Relaxed structures: amorphous C79H21 at 2.623 g/cm³

A learned potential made each cell by melting and quenching, and DFT then relaxed it at 0 K.

A cell of the glass, at a fixed density (C91H24), relaxed in r2SCAN+rVV10:
115
Lattice="8.9096 0 0 0 8.9096 0 0 0 8.9096" pbc="T T T"
C 0.657 0.633 0.212
C 0.049 4.691 0.225
C 5.948 5.639 0.17
C 5.955 0.657 0.401
H 8.265 7.925 0.38
C 7.329 1.357 0.672
C 8.403 5.916 0.697
C 5.671 8.09 0.652
C 6.945 2.766 0.782
C 3.529 1.313 0.918
C 1.818 2.995 0.932
H 2.693 5.439 0.905
C 5.5 2.927 0.98
C 4.984 1.55 1.222
C 0.853 4.011 1.225
H 7.616 3.449 1.267
C 5.255 5.334 1.344
H 2.627 7.721 1.397
C 0.29 0.319 1.506
C 2.528 2.049 1.662
H 1.355 6.593 1.739
C 4.993 4.007 1.773
C 4.87 7.795 1.754
C 7.992 0.921 1.91
H 7.017 7.895 1.854
C 8.088 6.087 2.023
C 1.903 7.426 2.152
C 4.868 6.384 2.337
C 0.973 8.493 2.434
C 0.845 4.552 2.505
C 7.272 7.165 2.584
C 4.993 1.258 2.72
C 4.394 8.768 2.661
C 4.169 3.672 2.827
C 8.737 5.341 2.947
H 6.42 2.682 3.086
C 3.587 5.969 3.059
C 7.599 1.044 3.219
C 2.61 1.862 3.157
H 0.703 2.535 3.174
C 3.229 4.674 3.23
C 6.098 6.54 3.25
H 7.864 7.715 3.296
C 4.024 2.26 3.404
C 2.642 7.057 3.419
C 6.284 1.685 3.529
C 1.805 4.248 3.602
C 0.942 0.187 3.667
C 3.413 8.35 3.719
C 1.59 2.748 3.765
H 7.076 4.075 3.755
C 2.379 0.53 3.969
C 8.702 0.894 4.122
C 8.604 5.343 4.423
H 8.329 3.216 4.521
C 6.344 6.055 4.465
C 7.737 4.1 4.62
H 5.016 4.403 4.629
C 1.206 5.158 4.705
C 1.917 6.468 4.67
H 3.962 8.249 4.652
H 7.946 7.422 4.841
C 5.773 1.995 4.939
C 4.418 2.193 4.865
H 2.509 0.806 5.004
C 1.243 2.373 5.128
C 7.673 6.406 5.093
C 0.003 1.744 5.242
C 5.615 5.026 5.277
H 5.29 7.553 5.39
H 1.296 4.75 5.705
H 0.146 8.23 5.721
C 6.815 4.09 5.833
H 3.081 4.625 5.754
C 2.48 6.652 5.889
H 6.409 0.151 5.951
C 3.566 2.595 5.997
C 6.57 2.538 6.135
C 2.093 2.677 6.151
C 4.745 5.75 6.31
C 8.056 1.913 6.402
C 3.266 5.454 6.419
C 5.057 7.223 6.408
C 7.498 6.367 6.613
C 2.673 7.875 6.578
C 0.147 8.346 6.797
C 3.983 8.1 6.942
C 6.633 8.875 7.01
C 4.272 2.882 7.121
C 7.333 4.839 7.087
C 8.027 0.542 7.173
H 5.114 5.356 7.249
C 6.344 7.358 7.163
C 1.58 8.576 7.163
C 5.676 2.363 7.389
C 1.433 2.766 7.406
H 0.568 6.333 7.372
C 8.613 6.993 7.385
C 8.819 2.651 7.573
C 4.254 0.205 7.816
C 5.62 0.816 7.837
C 3.138 4.959 7.818
C 8.504 4.14 7.871
C 3.529 3.655 8.095
C 6.375 4.629 8.219
C 1.837 0.308 8.355
C 8.424 1.285 8.483
C 2.224 3.082 8.473
C 6.125 3.23 8.551
H 1.809 6.443 8.625
C 3.201 0.63 8.669
C 6.355 7.044 8.686
C 2.722 5.9 8.839
C 7.983 7.028 8.772
H 3.512 6.664 8.87

A cell of the glass, at a fixed density (C91H24), relaxed in r2SCAN+rVV10:
115
Lattice="8.9096 0 0 0 8.9096 0 0 0 8.9096" pbc="T T T"
C 5.314 4.592 0.022
C 2.914 6.217 0.037
C 0.26 6.441 0.058
C 6.752 6.604 0.145
C 5.372 0.596 0.182
C 5.393 6.079 0.158
C 6.247 1.61 0.307
H 3.901 3.082 0.262
C 3.928 4.172 0.357
C 4.148 6.693 0.504
C 7.735 4.524 0.67
C 0.913 0.822 0.837
C 1.658 6.371 0.831
C 7.967 5.992 0.853
C 0.055 8.649 0.887
C 6.318 4.114 1.01
C 4.36 0.287 1.228
C 1.179 3.799 1.184
C 6.424 2.615 1.347
C 8.629 3.612 1.33
H 1.694 7.245 1.465
C 4.31 7.748 1.567
H 8.117 1.44 1.741
C 1.89 5.09 1.683
C 3.385 4.542 1.776
C 7.855 2.471 1.867
H 5.356 7.566 1.858
C 1.367 1.359 2.007
C 8.544 8.111 2.127
C 1.745 2.786 2.176
C 3.97 0.967 2.339
C 8.056 6.681 2.291
C 3.129 3.231 2.373
C 5.793 4.388 2.417
C 5.622 2.839 2.629
C 4.24 2.344 2.673
H 1.535 5.276 2.673
H 7.034 6.689 2.669
H 5.692 0.092 2.824
C 4.485 5.055 2.781
H 2.538 7.273 2.808
C 3.562 7.6 2.933
H 6.586 4.747 3.063
C 1.152 0.67 3.19
C 7.796 2.879 3.267
C 0.156 8.666 3.321
H 0.081 4.987 3.396
C 0.02 6.059 3.413
C 3.488 0.167 3.535
C 1.236 3.006 3.606
C 4.268 6.43 3.648
H 2.426 5.491 3.735
C 6.479 2.526 3.85
C 3.496 3.053 3.791
C 5.807 0.091 3.895
C 8.886 2.972 4.076
C 4.113 4.341 4.12
C 2.211 0.863 4.174
C 6.704 1.13 4.317
C 3.257 5.503 4.407
C 5.585 6.633 4.379
C 6.299 7.754 4.424
C 2.282 2.463 4.465
C 0.603 6.721 4.461
C 4.508 0.441 4.62
H 4.478 1.522 4.647
C 8.885 8.082 4.712
C 6.131 5.465 4.988
C 6.069 3.144 5.172
C 5.182 4.346 5.152
H 2.34 8.076 5.344
C 7.456 8.087 5.271
C 7.362 0.69 5.387
C 7.335 5.082 5.436
C 2.012 0.202 5.475
C 8.618 2.881 5.541
C 1.455 6.279 5.601
C 2.659 5.638 5.716
H 8.186 5.674 5.651
H 5.6 2.377 5.77
C 0.585 0.073 5.868
C 2.022 2.862 5.901
C 7.321 3.637 5.855
C 8.492 1.328 6.055
C 4.352 0.242 6.201
H 7.459 7.523 6.208
C 0.848 3.45 6.291
C 4.647 4.523 6.543
H 5.392 7.196 6.477
C 2.887 0.657 6.6
H 4.99 1.054 6.558
C 3.403 5.01 6.841
C 0.899 6.711 6.837
C 2.866 2.196 6.902
H 3.894 2.527 6.93
C 4.871 7.961 7.031
H 8.368 1.434 7.139
C 0.749 8.17 7.248
C 7.028 3.875 7.276
H 3.975 7.458 7.417
C 5.577 3.971 7.595
C 0.549 4.215 7.616
H 5.314 2.905 7.74
C 0.52 5.763 7.68
C 2.073 0.019 7.777
C 8.028 4.075 8.14
C 5.783 8.448 8.121
C 2.124 2.381 8.181
C 2.944 4.819 8.303
C 7.08 7.751 8.419
H 2.64 8.265 8.42
H 7.054 1.633 8.489
C 8.68 7.921 8.534
C 1.622 1.202 8.569
C 1.692 3.778 8.566

A cell of the glass, at a fixed density (C90H24), relaxed in r2SCAN+rVV10:
114
Lattice="8.8776 0 0 0 8.8776 0 0 0 8.8776" pbc="T T T"
C 5.459 5.241 0.083
C 3.92 7.136 0.234
C 3.941 8.625 0.434
C 6.045 1.954 0.491
C 6.737 4.662 0.517
H 1.8 8.525 0.494
H 6.303 2.99 0.563
H 2.629 5.526 0.552
C 2.555 6.591 0.564
C 2.243 1.663 0.688
C 6.354 7.231 0.808
C 2.582 0.185 0.968
C 3.578 2.303 1.027
C 3.54 3.779 0.968
C 5.075 6.426 0.954
C 8.622 1.522 1.219
H 4.659 8.82 1.244
C 0.015 3.072 1.263
C 8.693 7.076 1.36
C 1.104 2.052 1.609
C 6.321 1.487 1.844
C 7.309 7.16 1.763
C 2.83 4.446 1.879
C 6.933 4.428 1.972
C 2.264 6.878 2.035
C 7.6 1.099 2.183
C 8.066 3.708 2.305
C 4.742 5.907 2.342
C 0.788 6.757 2.276
H 2.056 3.92 2.411
C 2.531 8.428 2.41
C 4.019 2.043 2.489
C 3.253 5.705 2.604
C 5.376 1.888 2.794
H 3.505 8.513 2.901
C 5.826 4.783 2.996
C 1.516 1.829 3.051
C 1.436 0.29 3.162
C 6.887 7.055 3.218
C 5.669 6.235 3.426
C 7.855 0.422 3.524
C 3.002 2.034 3.482
C 8.294 3.234 3.628
C 0.316 8.579 3.574
C 0.406 7.08 3.687
H 3.261 4.021 3.831
H 8.08 5.383 3.79
C 6.697 8.419 3.779
C 0.547 2.518 4.003
C 3.124 5.09 3.972
C 5.863 2.34 4.106
C 7.996 6.425 4.062
H 2.074 5.173 4.215
H 7.839 1.14 4.334
C 5.761 3.803 4.29
H 1.204 6.821 4.389
C 7.179 3.245 4.58
C 5.667 8.817 4.569
C 5.098 6.459 4.81
C 3.117 1.788 4.862
C 4.044 5.408 5.149
C 4.727 7.888 5.075
C 5.593 1.317 5.153
C 0.731 2.082 5.339
C 1.97 1.583 5.646
C 4.972 4.219 5.614
C 7.659 6.463 5.552
H 2.245 3.94 5.705
C 6.232 6.122 5.717
C 4.297 1.679 5.823
H 6.381 1.422 5.896
H 0.25 7.873 5.924
H 7.564 8.574 5.939
C 7.633 3.156 6.034
C 3.819 8.175 6.047
C 2.009 4.857 6.229
C 3.094 5.815 6.208
C 6.046 4.963 6.33
C 0.728 5.125 6.308
C 8.337 5.334 6.291
C 8.119 7.693 6.252
C 8.749 2.458 6.407
C 4.529 3.03 6.483
C 2.959 7.134 6.506
H 6.079 0.042 6.801
C 3.744 0.617 6.815
C 7.292 4.374 6.908
C 2.245 1.043 7.001
C 1.895 7.529 7.324
C 1.391 8.769 7.398
H 6.821 2.029 7.477
H 6.126 7.003 7.607
C 4.55 3.099 7.833
C 8.047 7.7 7.769
C 6.017 0.154 7.868
C 0.309 2.339 7.879
H 2.312 3.024 7.874
H 5.629 5.637 7.974
C 1.84 2.066 8.081
H 3.615 4.941 8.116
H 1.174 5.691 8.147
H 4.142 6.938 8.073
C 4.53 0.552 8.159
C 0.126 8.792 8.191
C 6.877 1.331 8.307
C 6.614 7.696 8.29
C 7.573 4.254 8.401
C 1.414 6.703 8.412
C 8.39 1.2 8.633
H 0.81 4.284 8.593
C 8.864 3.582 8.732
C 4.306 4.31 8.69
C 4.616 1.938 8.798
C 0.153 7.33 8.836

A cell of the glass, at a fixed density (C90H24), relaxed in r2SCAN+rVV10:
114
Lattice="8.8776 0 0 0 8.8776 0 0 0 8.8776" pbc="T T T"
H 6.049 7.56 0.091
H 6.777 2.869 0.155
H 6.672 1.118 0.316
C 3.956 0.973 0.377
C 0.996 4.855 0.39
H 0.541 7.997 0.398
C 6.149 2.061 0.527
C 3.922 8.204 0.558
C 1.538 1.085 0.688
H 8.574 2.092 0.728
C 0.733 2.373 0.814
H 1.963 5.089 0.809
H 3.669 5.32 1.213
H 7.906 3.314 1.393
C 8.787 5.199 1.421
C 3.495 3.027 1.548
C 7.771 4.334 1.635
H 2.455 3.27 1.717
C 2.931 8.096 1.705
C 3.697 1.492 1.797
H 0.816 2.852 1.785
C 8.526 6.534 1.913
C 4.423 7.772 1.922
C 2.386 0.642 1.968
C 7.164 6.961 2.013
C 6.061 2.153 2.103
C 6.506 4.67 2.114
C 6.138 5.985 2.115
C 6.836 8.315 2.234
C 3.77 5.33 2.284
C 2.02 7.046 2.254
C 0.622 7.457 2.371
C 4.771 6.397 2.538
C 7.835 0.377 2.557
C 4.178 3.857 2.639
C 4.97 1.213 2.695
C 5.714 3.57 2.716
C 5.409 8.621 2.668
C 0.277 8.751 2.73
C 7.396 1.734 2.753
C 2.511 5.914 2.844
H 1.051 1.761 3.026
C 1.42 0.753 3.124
H 1.634 3.755 3.699
H 3.124 8.043 3.742
C 7.509 2.461 4.014
C 3.6 3.472 3.958
H 0.102 4.58 4.111
H 7.298 5.746 4.095
C 4.843 6.634 4.092
C 4.929 1.447 4.232
H 0.676 2.459 4.226
C 6.361 3.385 4.171
C 5.394 8.057 4.157
C 2.336 5.592 4.291
C 2.384 4.085 4.44
H 5.601 5.956 4.432
H 0.603 6.848 4.427
H 6.415 8.067 4.54
C 1.909 0.58 4.595
C 4.122 2.54 4.745
C 3.089 8.544 4.686
C 6.203 2.01 4.773
C 4.543 0.161 4.92
H 2.215 1.576 4.906
C 8.752 2.463 4.93
C 1.101 6.088 5.037
C 3.631 6.27 5.008
C 0.035 4.95 5.141
C 7.429 5.412 5.122
C 6.449 4.268 5.349
C 0.747 0.224 5.462
C 8.66 1.154 5.583
H 3.969 5.508 5.704
H 7.24 6.29 5.719
C 3.014 7.476 5.746
C 1.944 3.582 5.775
C 0.458 3.65 5.921
C 4.237 2.807 6.22
C 1.689 6.908 6.202
C 7.492 0.873 6.296
C 6.423 1.927 6.275
C 5.327 3.975 6.44
C 4.786 0.166 6.502
C 0.718 7.997 6.48
C 6.721 3.387 6.593
C 2.821 3.107 6.684
C 7.227 8.447 6.767
C 5.032 1.662 6.971
C 8.296 7.496 6.973
C 5.915 8.207 7.023
C 3.579 8.265 6.977
H 8.711 2.268 7.392
C 0.07 3.337 7.416
C 2.504 0.275 7.519
C 7.628 4.016 7.524
C 5.1 4.899 7.504
C 1.931 6.206 7.542
C 1.246 8.772 7.578
C 6.04 5.843 7.733
C 8.411 6.312 7.701
C 7.348 5.374 7.762
C 5.564 7.214 8.045
C 2.524 2.807 8.119
C 0.811 5.816 8.137
C 3.251 6.017 8.098
C 4.051 7.338 8.15
C 3.935 4.783 8.287
C 2.653 1.283 8.555
C 4.875 1.994 8.563
C 1.093 3.401 8.607
H 8.432 0.461 8.826
C 0.587 0.12 8.853
C 3.747 3.317 8.862

A cell of the glass, at a fixed density (C91H24), relaxed in r2SCAN+rVV10:
115
Lattice="8.9096 0 0 0 8.9096 0 0 0 8.9096" pbc="T T T"
H 2.085 3.901 0.118
C 7.66 1.477 0.187
C 3.495 2.305 0.262
C 7.221 2.934 0.262
C 3.162 3.816 0.273
C 5.61 6.528 0.278
C 0.166 7.198 0.312
C 6.447 7.737 0.384
C 2.117 8.599 0.537
C 8.376 5.993 0.559
C 4.256 6.801 0.788
C 5.467 8.775 0.817
H 0.595 0.901 0.896
C 1.395 7.473 0.872
H 7.444 0.963 1.116
C 4.18 8.171 1.098
H 7.188 7.663 1.165
C 3.11 0.115 1.428
H 1.225 2.506 1.444
C 3.248 5.978 1.378
C 3.216 1.619 1.634
C 7.4 3.253 1.726
C 3.412 4.509 1.673
H 5.756 0.335 1.768
C 8.221 5.592 1.843
C 2.062 6.545 1.76
C 2 2.424 2.194
C 4.783 4.191 2.223
C 8.079 4.264 2.291
H 6.636 1.397 2.425
C 5.184 2.894 2.409
C 4.299 1.823 2.611
C 2.359 3.894 2.615
C 6.604 2.459 2.656
C 5.509 5.26 2.685
C 8.114 6.719 2.798
C 1.512 6.298 3.128
C 5.883 6.332 3.149
C 0.36 7.278 3.191
C 1.457 1.828 3.421
C 1.272 4.754 3.353
C 6.926 7.221 3.38
C 8.832 4.036 3.577
C 0.332 8.62 3.591
C 4.609 1.08 3.769
C 2.762 8.293 3.869
C 1.562 0.383 3.976
C 0.282 2.581 3.962
C 2.568 6.863 4.041
C 8.078 0.326 4.063
C 6.732 2.465 4.158
C 2.278 4.014 4.159
C 6.995 8.359 4.242
C 4.018 8.751 4.25
H 7.732 5.587 4.519
C 5.639 1.573 4.576
C 8.084 1.808 4.611
C 1.728 2.742 4.581
C 6.671 3.826 4.742
C 7.962 4.554 4.721
H 4.272 2.808 4.94
C 3.365 6.058 4.873
C 4.812 7.919 5.035
C 3.181 4.624 5.12
H 0.689 6.012 5.176
H 8.379 7.276 5.17
C 5.627 4.374 5.379
C 4.541 6.602 5.374
C 4.338 3.751 5.454
H 1.205 7.614 5.468
C 6.106 8.454 5.472
C 1.549 0.686 5.558
C 0.39 6.949 5.616
C 2.104 2.009 5.71
C 5.65 5.746 5.805
C 5.819 0.96 5.869
H 8.536 8.835 6.003
H 2.204 8.855 5.998
C 8.214 1.904 6.189
C 8.303 4.459 6.165
C 0.248 0.719 6.387
H 4.88 0.946 6.437
C 6.682 6.315 6.451
C 3.452 3.784 6.662
H 1.635 5.178 6.727
C 6.84 1.572 6.753
C 2.721 2.487 6.845
C 6.397 7.691 6.804
C 8.423 3.329 6.864
H 6.396 2.545 6.961
C 7.926 5.682 6.979
C 0.176 6.673 7.03
H 5.367 7.702 7.201
C 1.451 5.969 7.439
H 2.285 6.669 7.374
H 2.714 8.549 7.54
C 0.585 0.299 7.787
H 3.644 5.525 7.916
C 6.841 0.811 8.047
C 2.712 1.722 8.018
C 3.878 4.468 7.973
C 8.719 7.878 7.984
C 7.181 8.236 7.97
C 2.081 0.336 8.122
C 5.324 4.333 8.324
C 8.174 3.755 8.357
C 7.647 5.22 8.403
H 1.46 5.537 8.427
H 0.715 2.19 8.629
C 5.81 3.124 8.6
C 5.51 0.869 8.698
C 6.146 5.403 8.674
C 4.91 2.059 8.766
C 0.186 1.28 8.873
H 0.218 3.79 8.889
